Relaxed structures from a DFT study of CCNH2 adsorbed on Co(0001)

They can include metastable forms and reference structures, such as a clean host or a free molecule. Learned potentials proposed many of the starting structures, and made any amorphous part.

A slab (C2Co64H2N, net moment 103 μB), relaxed in rev-vdW-DF2 with the first 32 atoms held:
69
Lattice="9.913 0 0 -4.9565 8.5849 0 0 0 22.5" pbc="T T F"
Co 0 1.431 6
Co 2.478 1.431 6
Co 4.957 1.431 6
Co 7.435 1.431 6
Co -1.239 3.577 6
Co 1.239 3.577 6
Co 3.717 3.577 6
Co 6.196 3.577 6
Co -2.478 5.723 6
Co 0 5.723 6
Co 2.478 5.723 6
Co 4.957 5.723 6
Co -3.717 7.87 6
Co -1.239 7.87 6
Co 1.239 7.87 6
Co 3.717 7.87 6
Co 1.239 0.715 8.001
Co 3.717 0.715 8.001
Co 6.196 0.715 8.001
Co 8.674 0.715 8.001
Co 0 2.862 8.001
Co 2.478 2.862 8.001
Co 4.957 2.862 8.001
Co 7.435 2.862 8.001
Co -1.239 5.008 8.001
Co 1.239 5.008 8.001
Co 3.717 5.008 8.001
Co 6.196 5.008 8.001
Co -2.478 7.154 8.001
Co 0 7.154 8.001
Co 2.478 7.154 8.001
Co 4.957 7.154 8.001
Co 2.494 1.422 10.037
Co 4.954 1.426 10.041
Co 7.435 1.428 10.03
Co 3.732 3.576 10.022
Co 6.205 3.575 10.04
Co -2.471 5.716 10.04
Co 0.003 5.724 10.03
Co 2.485 5.718 10.025
Co 4.962 5.721 10.033
Co -3.709 7.858 10.022
Co -1.237 7.875 10.041
Co 1.242 7.868 10.035
Co 3.725 7.867 10.025
Co 0.008 1.443 10.06
Co -1.22 3.566 10.06
Co 1.233 3.564 10.06
Co 1.182 0.651 12.003
Co 6.195 0.713 11.974
Co 8.64 0.691 11.957
Co 2.506 2.943 12.004
Co 4.979 2.87 11.973
Co 7.428 2.853 11.974
Co -1.235 5.018 11.974
Co 1.243 5.05 11.957
Co 3.719 5.014 11.964
Co 6.195 5.009 11.978
Co -2.474 7.13 11.973
Co 4.952 7.15 11.964
Co 0.002 7.156 11.974
Co 2.48 7.153 11.972
Co 3.764 0.689 12.074
Co -0.023 2.875 12.132
C 2.542 1.395 13.249
C 1.365 2.074 13.403
N 0.402 2.628 14.265
H -0.154 1.962 14.804
H 0.701 3.442 14.808

A slab (C2Co64H2N, net moment 102.5 μB), relaxed in rev-vdW-DF2 with the first 32 atoms held:
69
Lattice="9.913 0 0 -4.9565 8.5849 0 0 0 22.5" pbc="T T F"
Co 0 1.431 6
Co 2.478 1.431 6
Co 4.957 1.431 6
Co 7.435 1.431 6
Co -1.239 3.577 6
Co 1.239 3.577 6
Co 3.717 3.577 6
Co 6.196 3.577 6
Co -2.478 5.723 6
Co 0 5.723 6
Co 2.478 5.723 6
Co 4.957 5.723 6
Co -3.717 7.87 6
Co -1.239 7.87 6
Co 1.239 7.87 6
Co 3.717 7.87 6
Co 1.239 0.715 8.001
Co 3.717 0.715 8.001
Co 6.196 0.715 8.001
Co 8.674 0.715 8.001
Co 0 2.862 8.001
Co 2.478 2.862 8.001
Co 4.957 2.862 8.001
Co 7.435 2.862 8.001
Co -1.239 5.008 8.001
Co 1.239 5.008 8.001
Co 3.717 5.008 8.001
Co 6.196 5.008 8.001
Co -2.478 7.154 8.001
Co 0 7.154 8.001
Co 2.478 7.154 8.001
Co 4.957 7.154 8.001
Co 0.021 1.426 10.021
Co 2.494 1.424 10.041
Co 4.972 1.421 10.047
Co 7.431 1.424 10.048
Co -1.233 3.572 10.03
Co 1.248 3.571 10.031
Co 3.73 3.566 10.041
Co 6.2 3.579 10.035
Co -2.475 5.721 10.037
Co 0.007 5.719 10.029
Co 2.492 5.706 10.02
Co 4.959 5.731 10.049
Co -3.724 7.863 10.049
Co -1.239 7.864 10.035
Co 1.243 7.875 10.047
Co 3.727 7.864 10.031
Co 1.272 0.728 11.977
Co 3.745 0.706 11.983
Co 8.699 0.826 11.988
Co 4.978 2.841 11.983
Co 0.01 2.875 11.966
Co 2.489 2.855 11.979
Co 7.427 2.892 11.974
Co -1.242 5.009 11.974
Co 1.232 4.991 11.965
Co 3.722 4.972 11.977
Co 6.187 5.019 11.976
Co -0.031 7.144 11.974
Co 2.394 7.074 11.985
Co -2.492 7.155 11.976
Co 6.25 0.683 12.085
Co 4.967 7.147 12.084
C 3.655 7.904 13.142
C 2.492 8.565 13.564
N 7.065 0.191 14.845
H 6.192 0.661 15.052
H 2.666 8.426 15.62

A slab (C2Co64H2N, net moment 103 μB), relaxed in rev-vdW-DF2 with the first 32 atoms held:
69
Lattice="9.913 0 0 -4.9565 8.5849 0 0 0 22.5" pbc="T T F"
Co 0 1.431 6
Co 2.478 1.431 6
Co 4.957 1.431 6
Co 7.435 1.431 6
Co -1.239 3.577 6
Co 1.239 3.577 6
Co 3.717 3.577 6
Co 6.196 3.577 6
Co -2.478 5.723 6
Co 0 5.723 6
Co 2.478 5.723 6
Co 4.957 5.723 6
Co -3.717 7.87 6
Co -1.239 7.87 6
Co 1.239 7.87 6
Co 3.717 7.87 6
Co 1.239 0.715 8.001
Co 3.717 0.715 8.001
Co 6.196 0.715 8.001
Co 8.674 0.715 8.001
Co 0 2.862 8.001
Co 2.478 2.862 8.001
Co 4.957 2.862 8.001
Co 7.435 2.862 8.001
Co -1.239 5.008 8.001
Co 1.239 5.008 8.001
Co 3.717 5.008 8.001
Co 6.196 5.008 8.001
Co -2.478 7.154 8.001
Co 0 7.154 8.001
Co 2.478 7.154 8.001
Co 4.957 7.154 8.001
Co 0.014 1.421 10.048
Co 2.476 1.419 10.048
Co 4.965 1.439 10.038
Co 7.441 1.439 10.04
Co -1.228 3.57 10.035
Co 1.247 3.571 10.039
Co 3.721 3.571 10.034
Co 6.205 3.588 10.038
Co 0.009 5.722 10.03
Co 2.484 5.721 10.03
Co -3.711 7.87 10.046
Co -1.221 7.88 10.013
Co 1.246 7.872 10.035
Co 3.715 7.879 10.016
Co -2.474 5.717 10.054
Co 4.968 5.717 10.055
Co 3.745 0.735 11.969
Co 6.202 0.723 11.98
Co 8.659 0.733 11.971
Co 0.016 2.839 11.978
Co 2.474 2.838 11.977
Co 4.964 2.884 11.977
Co 7.441 2.879 11.981
Co -1.21 4.99 11.979
Co 1.244 4.997 11.97
Co 3.697 4.989 11.978
Co -2.372 7.174 12.004
Co 0.021 7.151 11.964
Co 2.469 7.152 11.964
Co 4.859 7.165 12.008
Co 1.242 0.669 12.072
Co 6.2 5.022 12.101
C -3.706 6.499 13.208
C -3.687 7.846 13.571
N -3.665 8.351 14.831
H 1.252 0.767 14.984
H -3.752 7.736 15.635

A slab (C2Co64H2N, net moment 102.7 μB), relaxed in rev-vdW-DF2 with the first 32 atoms held:
69
Lattice="9.913 0 0 -4.9565 8.5849 0 0 0 22.5" pbc="T T F"
Co 0 1.431 6
Co 2.478 1.431 6
Co 4.957 1.431 6
Co 7.435 1.431 6
Co -1.239 3.577 6
Co 1.239 3.577 6
Co 3.717 3.577 6
Co 6.196 3.577 6
Co -2.478 5.723 6
Co 0 5.723 6
Co 2.478 5.723 6
Co 4.957 5.723 6
Co -3.717 7.87 6
Co -1.239 7.87 6
Co 1.239 7.87 6
Co 3.717 7.87 6
Co 1.239 0.715 8.001
Co 3.717 0.715 8.001
Co 6.196 0.715 8.001
Co 8.674 0.715 8.001
Co 0 2.862 8.001
Co 2.478 2.862 8.001
Co 4.957 2.862 8.001
Co 7.435 2.862 8.001
Co -1.239 5.008 8.001
Co 1.239 5.008 8.001
Co 3.717 5.008 8.001
Co 6.196 5.008 8.001
Co -2.478 7.154 8.001
Co 0 7.154 8.001
Co 2.478 7.154 8.001
Co 4.957 7.154 8.001
Co 0.007 1.427 10.038
Co 2.484 1.424 10.035
Co 4.96 1.43 10.036
Co 7.439 1.427 10.037
Co -1.233 3.58 10.039
Co 1.248 3.573 10.032
Co 3.727 3.576 10.035
Co 6.205 3.581 10.036
Co -2.468 5.718 10.042
Co 0.001 5.718 10.04
Co 2.485 5.721 10.037
Co 4.965 5.726 10.038
Co -3.715 7.862 10.038
Co -1.237 7.86 10.036
Co 1.245 7.869 10.037
Co 3.721 7.868 10.044
Co 1.244 0.717 11.979
Co 3.721 0.712 11.974
Co 6.194 0.718 11.979
Co 8.68 0.716 11.982
Co 0.02 2.844 11.973
Co 7.44 2.834 11.97
Co 2.489 2.857 11.976
Co 4.963 2.862 11.974
Co 1.266 5.001 11.972
Co 3.72 5.005 11.979
Co 6.142 4.985 12.034
Co 2.482 7.15 11.982
Co -2.485 7.213 12.033
Co 0.028 7.166 11.971
Co 4.935 7.167 11.986
Co -1.159 4.964 12.062
C -2.555 5.765 13.224
C -1.507 5.194 13.885
N -1.095 4.99 15.122
H -0.221 4.503 15.297
H -1.641 5.307 15.92

A slab (C2Co64H2N, net moment 102.8 μB), relaxed in rev-vdW-DF2 with the first 32 atoms held:
69
Lattice="9.913 0 0 -4.9565 8.5849 0 0 0 22.5" pbc="T T F"
Co 0 1.431 6
Co 2.478 1.431 6
Co 4.957 1.431 6
Co 7.435 1.431 6
Co -1.239 3.577 6
Co 1.239 3.577 6
Co 3.717 3.577 6
Co 6.196 3.577 6
Co -2.478 5.723 6
Co 0 5.723 6
Co 2.478 5.723 6
Co 4.957 5.723 6
Co -3.717 7.87 6
Co -1.239 7.87 6
Co 1.239 7.87 6
Co 3.717 7.87 6
Co 1.239 0.715 8.001
Co 3.717 0.715 8.001
Co 6.196 0.715 8.001
Co 8.674 0.715 8.001
Co 0 2.862 8.001
Co 2.478 2.862 8.001
Co 4.957 2.862 8.001
Co 7.435 2.862 8.001
Co -1.239 5.008 8.001
Co 1.239 5.008 8.001
Co 3.717 5.008 8.001
Co 6.196 5.008 8.001
Co -2.478 7.154 8.001
Co 0 7.154 8.001
Co 2.478 7.154 8.001
Co 4.957 7.154 8.001
Co 0.014 1.424 10.047
Co 2.473 1.42 10.047
Co 4.952 1.423 10.043
Co 7.426 1.427 10.024
Co -1.235 3.572 10.031
Co 1.246 3.58 10.036
Co 3.715 3.566 10.041
Co 6.197 3.571 10.034
Co -2.474 5.718 10.03
Co 0.009 5.722 10.038
Co 2.489 5.733 10.049
Co 4.955 5.706 10.02
Co -3.71 7.874 10.047
Co -1.228 7.864 10.037
Co 1.256 7.864 10.049
Co 3.719 7.865 10.032
Co 3.696 0.706 11.986
Co 6.17 0.728 11.979
Co 8.663 0.827 11.99
Co 2.463 2.841 11.983
Co 0.013 2.894 11.973
Co 4.952 2.855 11.981
Co 7.431 2.874 11.969
Co -1.228 5.01 11.973
Co 1.256 5.02 11.976
Co 3.72 4.973 11.978
Co 6.21 4.991 11.967
Co -2.442 7.142 11.973
Co 5.046 7.077 11.987
Co 0.019 7.155 11.979
Co 1.192 0.682 12.085
Co 2.474 7.148 12.082
C 3.77 7.899 13.151
C 4.928 8.568 13.565
N 0.361 0.21 14.844
H 1.237 0.679 15.041
H 4.78 8.426 15.623
